Relaxed crystal structures

CuC2N3 (Cmcm), relaxed in r2SCAN+rVV10:
{"group": "Cmcm", "cell": {"a": 3.371, "b": 5.791, "c": 15.61}, "sites": [["Cu", "4a", 0, 0, 0], ["N", "4c", 0, 0.2846, 0.25], ["C", "8f", 0, 0.1842, 0.1767], ["N", "8f", 0, 0.1197, 0.1059]]}

TlC2N3 (Imm2), relaxed in r2SCAN+rVV10:
{"group": "Imm2", "cell": {"a": 3.769, "b": 8.405, "c": 6.531}, "sites": [["Tl", "2a", 0, 0, 0], ["N", "2a", 0, 0, 0.424], ["C", "4d", 0, 0.1353, 0.5195], ["N", "4d", 0, 0.2622, 0.5943]]}

BeC2N3 (C2/m), relaxed in r2SCAN+rVV10:
{"group": "C2/m", "cell": {"a": 6.494, "b": 7.393, "c": 6.109, "beta": 82.59}, "sites": [["Be", "4i", 0.0285, 0, 0.1816], ["N", "4i", 0.2953, 0, 0.2203], ["C", "8j", 0.3789, 0.1546, 0.2714], ["N", "8j", 0.4251, 0.308, 0.2589]]}

BeC2N3Te (C2/m), relaxed in r2SCAN+rVV10:
{"group": "C2/m", "cell": {"a": 6.533, "b": 7.336, "c": 9.358, "beta": 71.36}, "sites": [["Te", "4i", 0.2508, 0, -0.0066], ["Be", "4i", 0.0801, 0, 0.2598], ["N", "4i", 0.3015, 0, 0.3451], ["C", "8j", 0.398, 0.1571, 0.3321], ["N", "8j", 0.4492, 0.3089, 0.3298]]}

AlC2N3Te (Pmmn), relaxed in r2SCAN+D4:
{"group": "Pmmn", "origin": 2, "cell": {"a": 4.117, "b": 7.557, "c": 8.616}, "sites": [["Al", "2a", 0.25, 0.25, 0.1999], ["Te", "2b", 0.25, 0.75, -0.0265], ["N", "2b", 0.25, 0.75, 0.4245], ["C", "4e", 0.25, 0.5955, 0.3678], ["N", "4e", 0.25, 0.4448, 0.3369]]}

AlC2N3Te (Pmmn), relaxed in r2SCAN+rVV10:
{"group": "Pmmn", "origin": 2, "cell": {"a": 4.113, "b": 7.558, "c": 8.536}, "sites": [["Al", "2a", 0.25, 0.25, 0.2], ["Te", "2b", 0.25, 0.75, -0.0245], ["N", "2b", 0.25, 0.75, 0.4269], ["C", "4e", 0.25, 0.5956, 0.3693], ["N", "4e", 0.25, 0.4446, 0.3385]]}

ScC2N3Te (Pmma), relaxed in r2SCAN+rVV10:
{"group": "Pmma", "cell": {"a": 8.728, "b": 4.347, "c": 7.458}, "sites": [["Sc", "2e", 0.25, 0, 0.234], ["Te", "2f", 0.25, 0.5, 0.0141], ["N", "2e", 0.25, 0, 0.5672], ["C", "4i", 0.3812, 0, 0.6513], ["N", "4i", 0.5074, 0, 0.7009]]}

BeAuC2N3 (Pmmn), relaxed in r2SCAN+rVV10:
{"group": "Pmmn", "origin": 2, "cell": {"a": 3.121, "b": 7.272, "c": 8.649}, "sites": [["Be", "2a", 0.25, 0.25, 0.2014], ["Au", "2b", 0.25, 0.75, -0.0106], ["N", "2b", 0.25, 0.75, 0.4082], ["C", "4e", 0.25, 0.5921, 0.3444], ["N", "4e", 0.25, 0.4397, 0.3026]]}

ZnC2N3 (C2/m), relaxed in r2SCAN+rVV10:
{"group": "C2/m", "cell": {"a": 7.265, "b": 7.63, "c": 7.463, "beta": 86.04}, "sites": [["Zn", "4i", -0.0273, 0, 0.1558], ["N", "4i", 0.2409, 0, 0.3026], ["C", "8j", 0.3221, 0.1506, 0.3051], ["N", "8j", 0.3759, 0.2946, 0.3037]]}
